Relaxed structures from a DFT study of gaseous SiHF3; name: trifluorosilane

They can include metastable forms and fragments. An ion may have rearranged or come apart. Learned potentials proposed many of the starting structures.

The cation of SiHF3 (3 F, 1 H and 1 Si atoms, charge +1, doublet), relaxed in ωB97X-D3(BJ):
5
pbc="F F F"
Si -0.207 0.168 0.142
H 1.136 -0.921 -0.779
F 0.596 1.472 0.094
F -0.212 -0.653 1.436
F -1.313 -0.066 -0.892

The anion of SiHF3 (3 F, 1 H and 1 Si atoms, charge -1, doublet), relaxed in ωB97X-D3(BJ):
5
pbc="F F F"
Si 0.023 0.151 0.258
H 1.193 -0.619 -0.3
F 0.505 1.64 -0.423
F -0.498 -1.119 1.274
F -1.223 -0.053 -0.809
